Relaxed point defects in YBi2O4Cl (P4/mmm)

Each is one defect in a periodic cell, named by the atoms that it adds and removes. Nearby atoms may have rearranged, and its site needn't be the most stable one. Unless it was free, the lattice is the bulk crystal's, which may come from another functional.

Bi in place of one Cl atom (Bi17Cl7O32Y8, charge +4), loosely relaxed in r2SCAN:
64
Lattice="-7.7205 -7.7205 0 7.7205 -7.7205 0 0 -7.7205 8.9807" pbc="T T T"
Y 0.05 -11.603 0.031
Y -3.873 -7.682 0.025
Y 0.022 -7.704 0.026
Y 3.818 -3.906 0.044
O 3.828 -9.663 1.332
O 5.798 -7.723 1.325
O -1.934 -3.9 1.321
O 0.01 -1.937 1.326
O 0.011 -13.519 1.377
O -1.933 -11.565 1.37
O 1.947 -11.578 1.393
O -3.843 -9.652 1.367
O 0.003 -9.659 1.401
O -5.801 -7.709 1.375
O -1.929 -7.722 1.403
O 1.949 -7.726 1.404
O -3.845 -5.782 1.391
O -0.001 -5.775 1.399
O 3.862 -5.797 1.387
O 1.932 -3.864 1.391
Bi 5.742 -9.723 2.174
Bi -1.93 -13.425 2.441
Bi 1.963 -13.492 2.486
Bi -5.713 -9.655 2.458
Bi 1.876 -9.658 2.523
Bi -1.921 -9.638 2.523
Bi -1.929 -5.852 2.524
Bi 1.919 -5.803 2.501
Cl -0.019 -18.855 4.49
Bi -0.953 -16.139 4.491
Cl -3.555 -15.433 4.49
Cl 3.858 -15.424 4.472
Cl -3.838 -11.585 4.484
Cl 0.021 -11.612 4.49
Cl 4.042 -11.401 4.492
Cl 0.03 -7.702 4.489
Bi 5.791 -13.57 6.443
Bi 1.878 -9.66 6.447
Bi -1.916 -9.641 6.44
Bi 2.017 -17.383 6.512
Bi -5.799 -13.521 6.468
Bi 1.959 -13.493 6.483
Bi -1.932 -13.419 6.526
Bi -1.994 -17.462 6.794
O 0.004 -21.214 7.564
O 1.934 -19.302 7.588
O -0.001 -17.371 7.622
O 3.894 -17.378 7.601
O -5.764 -15.444 7.561
O -1.922 -15.44 7.618
O 1.927 -15.439 7.595
O 5.795 -15.44 7.553
O -3.857 -13.508 7.583
O 0.014 -13.523 7.589
O 3.874 -13.502 7.578
O -1.919 -11.563 7.606
O 1.948 -11.578 7.579
O 0.005 -9.655 7.558
O -1.932 -19.35 7.661
O -3.89 -17.386 7.657
Y -7.695 -15.421 8.932
Y 3.846 -15.409 8.938
Y -3.897 -11.614 8.933
Y 0.05 -11.604 8.94

Bi in place of one Cl atom (Bi17Cl7O32Y8, charge +1, atomic moments summing to 0.8 μB), loosely relaxed in r2SCAN:
64
Lattice="-7.7205 -7.7205 0 7.7205 -7.7205 0 0 -7.7205 8.9807" pbc="T T T"
Y -0.002 -7.727 0.029
O -5.793 -7.725 1.346
O 5.779 -7.725 1.345
O -0.001 -1.934 1.348
O -0.002 -13.517 1.353
O -1.936 -11.572 1.364
O 1.929 -11.58 1.372
O -3.846 -9.654 1.366
O 0 -9.66 1.397
O 3.837 -9.658 1.368
O -1.934 -7.723 1.399
O 1.929 -7.724 1.401
O -3.847 -5.796 1.37
O -0.001 -5.79 1.397
O 3.839 -5.792 1.364
O -1.935 -3.877 1.365
O 1.929 -3.872 1.365
Bi -1.957 -13.494 2.443
Bi 1.951 -13.496 2.445
Bi -5.769 -9.675 2.443
Bi 5.769 -9.672 2.44
Bi -1.926 -9.651 2.505
Bi 1.924 -9.651 2.509
Bi -1.925 -5.801 2.507
Bi 1.926 -5.8 2.506
Cl -0.003 -19.22 4.483
Bi -0.001 -15.443 4.484
Cl 3.845 -15.445 4.49
Cl -0.004 -11.659 4.487
Cl -3.86 -11.582 4.484
Cl 3.855 -11.582 4.485
Cl -0.003 -7.721 4.485
Cl 3.87 -7.724 4.48
Bi -1.958 -17.396 6.527
Bi 1.951 -17.398 6.526
Bi -5.8 -13.519 6.464
Bi -1.957 -13.497 6.525
Bi 1.944 -13.501 6.525
Bi 5.789 -13.521 6.46
Bi -1.931 -9.65 6.463
Bi 1.918 -9.649 6.462
O -0.007 -21.229 7.572
O -1.936 -19.313 7.599
O 1.931 -19.319 7.608
O -3.882 -17.374 7.599
O -0.004 -17.375 7.616
O 3.879 -17.379 7.605
O -5.793 -15.442 7.569
O -1.933 -15.446 7.623
O 1.935 -15.448 7.623
O 5.785 -15.442 7.568
O -3.879 -13.516 7.6
O -0.004 -13.518 7.62
O 3.873 -13.513 7.598
O -1.933 -11.579 7.598
O 1.929 -11.575 7.597
O -0.005 -9.658 7.572
Y -0.004 -7.723 8.94
Y -0.004 -19.306 8.975
Y -3.863 -15.445 8.974
Y 3.857 -15.446 8.975
Y -3.862 -11.584 8.975
Y -0.003 -11.585 8.974
Y 3.856 -11.586 8.973

Bi in place of one Y atom (Bi17Cl8O32Y7, charge +2), loosely relaxed in r2SCAN:
64
Lattice="-7.7205 -7.7205 0 7.7205 -7.7205 0 0 -7.7205 8.9807" pbc="T T T"
Y 3.819 -7.72 -0.001
O 0 -13.583 1.314
O -5.871 -7.721 1.304
O 5.864 -7.721 1.319
O -0.001 -1.859 1.315
O -1.919 -11.585 1.384
O 1.916 -11.586 1.385
O 0.002 -9.651 1.38
O -3.868 -9.634 1.386
O 3.865 -9.637 1.384
O -1.929 -7.722 1.378
O 1.927 -7.723 1.381
O -3.869 -5.809 1.386
O 0.002 -5.793 1.381
O 3.866 -5.805 1.385
O -1.919 -3.856 1.385
O 1.916 -3.856 1.387
Bi -1.951 -13.487 2.492
Bi 1.951 -13.485 2.495
Bi -5.767 -9.676 2.494
Bi 5.767 -9.676 2.495
Bi -1.919 -9.638 2.51
Bi 1.919 -9.64 2.516
Bi -1.92 -5.805 2.506
Bi 1.92 -5.805 2.511
Cl -3.859 -15.438 4.493
Cl -0.002 -15.44 4.504
Cl -3.858 -11.576 4.49
Cl -0.003 -11.584 4.489
Cl 3.863 -11.59 4.492
Cl -3.859 -7.719 4.49
Cl 0.001 -7.718 4.468
Cl 0 -3.862 4.483
Bi -1.918 -17.36 6.461
Bi 1.916 -17.359 6.46
Bi -5.77 -13.488 6.479
Bi -1.918 -13.524 6.468
Bi 1.916 -13.523 6.465
Bi 5.768 -13.489 6.484
Bi -1.952 -9.672 6.483
Bi 1.951 -9.676 6.479
O -1.914 -19.308 7.588
O 1.918 -19.305 7.589
O -3.866 -17.361 7.587
O -0.001 -17.37 7.593
O 3.865 -17.357 7.586
O -1.93 -15.442 7.59
O 1.93 -15.442 7.595
O -3.868 -13.523 7.588
O -0.001 -13.513 7.593
O 3.866 -13.526 7.586
O -1.915 -11.574 7.587
O 1.918 -11.578 7.59
O 0.003 -21.305 7.661
O -5.861 -15.442 7.653
O 5.864 -15.441 7.665
O 0.002 -9.579 7.661
Y 0 -19.26 8.977
Y -3.817 -15.442 8.974
Y -0.002 -15.441 8.976
Y -3.86 -11.582 8.978
Y -0.001 -11.624 8.977
Y 3.859 -11.581 8.978
Bi -0.003 -7.722 8.973

One O vacancy (Bi32Cl16O63Y16, charge +2), relaxed in r2SCAN:
127
Lattice="7.7205 7.7205 -8.9807 7.7205 -7.7205 -8.9807 -7.7205 7.7205 -8.9807" pbc="T T T"
Bi 5.826 5.806 -24.449
Bi 9.614 5.807 -24.449
Bi 5.546 9.651 -24.302
Cl 7.72 3.882 -22.468
Cl 3.861 3.871 -22.448
Bi 5.799 5.796 -20.448
Bi 9.642 5.796 -20.448
O 7.72 1.929 -19.37
O 1.932 3.91 -19.361
O 3.825 1.93 -19.322
O 11.616 1.929 -19.321
O 5.774 3.848 -19.338
O 9.668 3.847 -19.338
O 3.868 5.796 -19.341
O 7.721 5.778 -19.326
O 1.939 7.727 -19.335
O 5.795 7.715 -19.322
O 3.864 9.65 -19.324
O 1.939 11.572 -19.335
Y 3.862 3.863 -17.979
Y 7.72 3.869 -17.971
Y 3.855 7.719 -17.947
Y 7.72 7.716 -17.935
Y 3.855 11.583 -17.947
O 5.795 0.005 -16.583
O 9.645 0.004 -16.583
O 1.769 0.198 -16.574
O 13.671 0.199 -16.574
O 7.72 1.931 -16.618
O 1.769 3.664 -16.573
O 5.795 3.858 -16.583
O 9.645 3.859 -16.583
O 3.792 5.721 -16.579
O 0 5.796 -16.637
O 7.72 5.791 -16.554
O 1.921 7.709 -16.55
O 5.764 7.7 -16.563
O 0 9.652 -16.585
O 3.848 9.652 -16.569
O 1.921 11.595 -16.551
O -0.001 13.507 -16.637
O 3.924 1.931 -16.523
O 11.516 1.931 -16.523
Bi 5.784 -1.913 -15.46
Bi 9.656 -1.913 -15.46
Bi -1.894 5.777 -15.468
Bi 1.894 5.776 -15.468
Bi 5.784 5.774 -15.461
Bi 9.656 5.774 -15.461
Bi 5.778 9.651 -15.453
Bi 5.864 1.931 -15.443
Bi 9.576 1.931 -15.444
Bi -1.926 9.652 -15.448
Bi 1.926 9.652 -15.447
Bi 2.173 1.931 -15.321
Cl 3.859 -3.85 -13.467
Cl 3.855 0.031 -13.508
Cl 7.72 -0.001 -13.494
Cl 11.585 0.032 -13.508
Cl 3.855 3.829 -13.508
Cl 11.585 3.829 -13.508
Cl 7.72 3.862 -13.494
Cl -3.859 7.71 -13.467
Cl 0 7.698 -13.487
Cl 3.858 7.71 -13.467
Cl 7.72 -3.857 -13.44
Cl -0.001 0.005 -13.439
Cl 0 3.856 -13.439
Cl 7.72 7.717 -13.441
Bi 5.761 -1.895 -11.513
Bi 9.68 -1.894 -11.513
Bi 5.778 1.929 -11.47
Bi 9.663 1.929 -11.471
Bi -1.922 5.783 -11.467
Bi 1.922 5.783 -11.467
Bi 5.761 5.753 -11.513
Bi 9.679 5.753 -11.513
Bi -1.932 9.65 -11.483
Bi 1.932 9.65 -11.483
Bi -1.916 1.929 -11.445
Bi 1.916 1.929 -11.445
O 5.789 -3.81 -10.38
O 3.853 -1.924 -10.36
O 7.721 -1.885 -10.425
O 5.781 0.006 -10.354
O 7.721 1.929 -10.376
O 5.781 3.852 -10.354
O 7.72 5.743 -10.425
O -3.854 5.783 -10.36
O 3.853 5.783 -10.36
O -5.789 7.67 -10.38
O -1.947 7.731 -10.357
O 1.947 7.731 -10.357
O 5.788 7.669 -10.38
O 1.925 -0.005 -10.341
O 0 1.929 -10.324
O 3.857 1.929 -10.344
O -1.925 3.863 -10.34
O 1.925 3.863 -10.341
O 0 5.801 -10.345
O 7.72 -5.791 -10.146
Y 7.72 -3.718 -9.106
Y 7.72 7.579 -9.107
Y 3.859 -3.858 -8.998
Y 3.865 -0.002 -8.966
Y 7.72 0.031 -8.989
Y 7.72 3.829 -8.99
Y 0 3.865 -8.954
Y 3.865 3.862 -8.966
Y -3.859 7.718 -8.999
Y 0 7.712 -8.99
Y 3.859 7.718 -8.998
O 5.952 -4.058 -7.592
O 3.929 -2 -7.598
O 1.956 -0.021 -7.583
O 5.798 -0.012 -7.569
O 0 1.931 -7.575
O 3.871 1.931 -7.589
O -1.957 3.883 -7.582
O 1.956 3.883 -7.582
O 5.798 3.875 -7.57
O 0 5.792 -7.573
O -3.928 5.862 -7.598
O 3.928 5.862 -7.597
Bi 1.942 1.931 -6.472
Bi -1.914 1.93 -2.445
Bi 1.913 1.93 -2.445

One Bi vacancy (Bi31Cl16O64Y16, charge -3), relaxed in r2SCAN:
127
Lattice="7.7205 7.7205 -8.9807 7.7205 -7.7205 -8.9807 -7.7205 7.7205 -8.9807" pbc="T T T"
Bi 5.77 5.772 -24.436
Cl 7.67 7.67 -22.378
Bi 5.785 5.783 -20.464
Bi 9.651 5.787 -20.483
Bi 5.789 9.65 -20.482
O 3.834 1.929 -19.456
O 1.931 3.833 -19.457
O 7.721 5.79 -19.355
O 5.792 7.719 -19.355
O 7.729 1.929 -19.333
O 11.573 1.929 -19.334
O 5.801 3.854 -19.348
O 9.651 3.867 -19.341
O 3.856 5.799 -19.348
O 1.931 7.728 -19.334
O 3.869 9.65 -19.341
O 1.931 11.571 -19.333
Y 7.707 -0.002 -17.955
Y 11.594 -0.002 -17.955
Y 7.707 3.863 -17.956
Y -0.002 7.707 -17.956
Y 3.863 7.708 -17.956
Y -0.002 11.594 -17.955
Y 0.037 0.038 -17.939
Y 3.823 0.038 -17.938
Y 0.038 3.823 -17.94
Y 3.824 3.824 -17.94
O 1.93 -0.254 -16.815
O -0.255 1.931 -16.816
O 4.118 1.932 -16.817
O 1.931 4.12 -16.819
O 5.842 -0.075 -16.55
O 13.459 -0.075 -16.551
O 9.651 -0.002 -16.575
O 7.721 1.932 -16.596
O 11.58 1.932 -16.597
O 5.842 3.94 -16.553
O 9.651 3.866 -16.576
O -0.076 5.843 -16.553
O 3.938 5.844 -16.553
O 7.753 5.825 -16.605
O 1.93 7.723 -16.596
O 5.824 7.755 -16.605
O -0.004 9.652 -16.575
O 3.865 9.652 -16.576
O 1.93 11.582 -16.595
O -0.077 13.46 -16.552
Bi 1.93 -1.867 -15.513
Bi 5.81 -1.949 -15.455
Bi 9.651 -1.942 -15.477
Bi -1.869 1.932 -15.514
Bi 5.73 1.932 -15.514
Bi 9.651 1.932 -15.473
Bi 1.931 5.731 -15.514
Bi -1.95 5.811 -15.456
Bi 5.811 5.812 -15.456
Bi -1.944 9.652 -15.477
Bi 1.931 9.652 -15.473
Cl 3.911 -0.05 -13.397
Cl 7.747 -0.004 -13.447
Cl 11.554 -0.004 -13.447
Cl -0.05 3.91 -13.398
Cl 3.911 3.91 -13.398
Cl 7.748 3.865 -13.446
Cl 11.554 3.864 -13.447
Cl -0.005 7.746 -13.445
Cl 3.865 7.746 -13.445
Cl -0.005 11.555 -13.445
Cl 3.865 11.555 -13.446
Bi 1.931 1.929 -11.551
Bi 5.797 -1.937 -11.483
Bi 9.651 -1.939 -11.481
Bi 5.793 1.929 -11.501
Bi 9.651 1.93 -11.468
Bi -1.936 5.797 -11.482
Bi 1.931 5.792 -11.501
Bi 5.798 5.796 -11.482
Bi -1.938 9.649 -11.481
Bi 1.93 9.65 -11.468
O 7.747 -5.791 -10.475
O -5.79 7.746 -10.475
O 5.781 -3.866 -10.368
O 3.86 -1.93 -10.374
O 7.725 -1.921 -10.367
O 1.931 0.004 -10.4
O 5.79 -0.001 -10.374
O 0.006 1.929 -10.4
O 3.856 1.929 -10.4
O 7.713 1.929 -10.36
O -1.929 3.859 -10.374
O 1.931 3.854 -10.4
O 5.79 3.858 -10.374
O -3.865 5.78 -10.366
O 0.001 5.789 -10.373
O 3.861 5.788 -10.373
O 7.726 5.78 -10.365
O -1.92 7.724 -10.365
O 1.931 7.711 -10.36
O 5.782 7.724 -10.366
Y 3.874 -3.858 -8.976
Y 0.007 0.007 -9.012
Y 3.854 0.007 -9.012
Y -3.858 3.874 -8.974
Y 0.007 3.854 -9.012
Y 3.854 3.853 -9.012
O 5.739 -3.782 -7.573
O 3.828 -1.896 -7.624
O 1.93 0.019 -7.624
O 5.758 0.034 -7.624
O 0.017 1.931 -7.625
O 3.843 1.931 -7.625
O -1.897 3.829 -7.623
O 1.93 3.845 -7.624
O 5.757 3.829 -7.623
O -3.783 5.74 -7.571
O 0.032 5.759 -7.624
O 3.828 5.759 -7.624
Bi 1.93 -1.915 -6.497
Bi -1.916 1.931 -6.496
Bi 1.93 1.931 -6.508
Cl 0.004 0.003 -4.53
Cl 3.857 0.003 -4.53
Cl 0.004 3.858 -4.53
Cl 3.857 3.857 -4.53
Bi 1.93 1.929 -2.612
Bi 1.931 -1.922 -2.5
Bi -1.921 1.929 -2.501

One interstitial O atom (Bi32Cl16O65Y16, charge -2), relaxed in r2SCAN:
129
Lattice="7.7205 7.7205 -8.9807 7.7205 -7.7205 -8.9807 -7.7205 7.7205 -8.9807" pbc="T T T"
Bi 9.65 5.733 -24.409
Bi 5.795 5.796 -24.448
Bi 5.734 9.652 -24.413
Cl 7.719 7.72 -22.443
Bi 5.787 5.786 -20.456
Bi 1.929 1.93 -20.191
O 4.032 1.933 -19.386
O 5.819 3.881 -19.357
O 1.929 4.029 -19.38
O 3.881 5.815 -19.357
O 7.741 1.929 -19.32
O 11.56 1.929 -19.32
O 9.651 3.868 -19.348
O 7.734 5.807 -19.339
O 1.93 7.739 -19.321
O 5.807 7.732 -19.339
O 3.869 9.649 -19.347
O 1.93 11.558 -19.321
Y 0.069 0.067 -17.961
Y 3.789 0.07 -17.961
O 1.936 1.909 -17.961
Y 0.059 3.801 -17.962
Y 3.798 3.797 -17.962
Y 7.711 3.877 -17.962
Y 3.876 7.711 -17.962
O 5.815 -0.018 -16.565
O 9.65 -0.007 -16.576
O 13.485 -0.018 -16.565
O 7.741 1.932 -16.603
O 11.56 1.932 -16.603
O 5.818 3.884 -16.566
O 9.65 3.871 -16.575
O -0.022 5.818 -16.567
O 3.881 5.817 -16.567
O 7.734 5.809 -16.584
O 1.929 7.741 -16.602
O 5.806 7.735 -16.584
O -0.01 9.651 -16.576
O 3.869 9.651 -16.576
O 1.929 11.561 -16.602
O -0.021 13.485 -16.565
O 1.929 -0.172 -16.533
O -0.171 1.934 -16.54
O 4.032 1.935 -16.538
O 1.929 4.031 -16.545
Bi 1.929 1.932 -15.731
Bi 5.785 -1.923 -15.467
Bi 9.65 -1.937 -15.463
Bi 9.65 1.931 -15.471
Bi -1.928 5.788 -15.467
Bi 5.787 5.788 -15.467
Bi -1.94 9.652 -15.462
Bi 1.93 9.651 -15.472
Bi 5.847 1.932 -15.43
Bi 1.93 5.845 -15.434
Cl 3.861 -0.001 -13.462
Cl 7.733 0.011 -13.471
Cl 11.568 0.011 -13.471
Cl 7.732 3.849 -13.472
Cl 11.569 3.849 -13.473
Cl -0.001 3.862 -13.465
Cl 3.861 3.863 -13.464
Cl 0.013 7.731 -13.471
Cl 3.847 7.732 -13.471
Cl 7.719 7.72 -13.48
Cl 0.011 11.569 -13.47
Cl 3.849 11.569 -13.469
Bi 1.93 -1.921 -11.48
Bi 5.793 -1.934 -11.476
Bi 9.65 -1.876 -11.509
Bi -1.921 1.93 -11.48
Bi 1.93 1.93 -11.498
Bi 5.781 1.93 -11.48
Bi 9.65 1.929 -11.471
Bi 9.65 5.731 -11.512
Bi -1.936 5.795 -11.475
Bi 1.93 5.782 -11.48
Bi 5.795 5.794 -11.475
Bi -1.873 9.65 -11.512
Bi 1.93 9.65 -11.471
Bi 5.734 9.65 -11.51
O 7.549 -5.788 -10.401
O 5.762 -3.839 -10.377
O 3.846 -1.914 -10.358
O 7.698 -1.904 -10.376
O 1.93 0.01 -10.369
O 5.773 0.012 -10.358
O 0.01 1.93 -10.368
O 3.85 1.93 -10.368
O 7.711 1.929 -10.366
O -1.914 3.847 -10.359
O 5.774 3.846 -10.358
O 1.93 3.85 -10.368
O -3.841 5.763 -10.377
O 0.012 5.774 -10.358
O 3.848 5.774 -10.358
O 7.7 5.762 -10.376
O -5.792 7.546 -10.407
O -1.905 7.7 -10.376
O 1.93 7.711 -10.366
O 5.766 7.699 -10.376
Y 3.868 -3.843 -8.981
Y 0.007 0.008 -8.981
Y 3.852 0.008 -8.981
Y 7.703 -0.009 -8.981
Y -3.844 3.872 -8.981
Y 0.006 3.855 -8.981
Y 3.853 3.855 -8.981
Y 7.704 3.871 -8.98
Y -0.012 7.705 -8.981
Y 3.871 7.705 -8.981
O 5.762 -3.837 -7.586
O 3.846 -1.912 -7.604
O 1.929 0.012 -7.593
O 5.773 0.015 -7.603
O 0.009 1.932 -7.594
O 3.849 1.932 -7.593
O -1.914 3.849 -7.603
O 5.773 3.849 -7.603
O 1.929 3.853 -7.593
O -3.841 5.765 -7.584
O 0.012 5.776 -7.603
O 3.847 5.776 -7.603
Bi 1.929 -1.919 -6.481
Bi -1.922 1.932 -6.482
Bi 1.929 1.932 -6.464
Cl 3.861 -0.001 -4.499
Cl -0.002 3.862 -4.497
Cl 3.861 3.862 -4.498
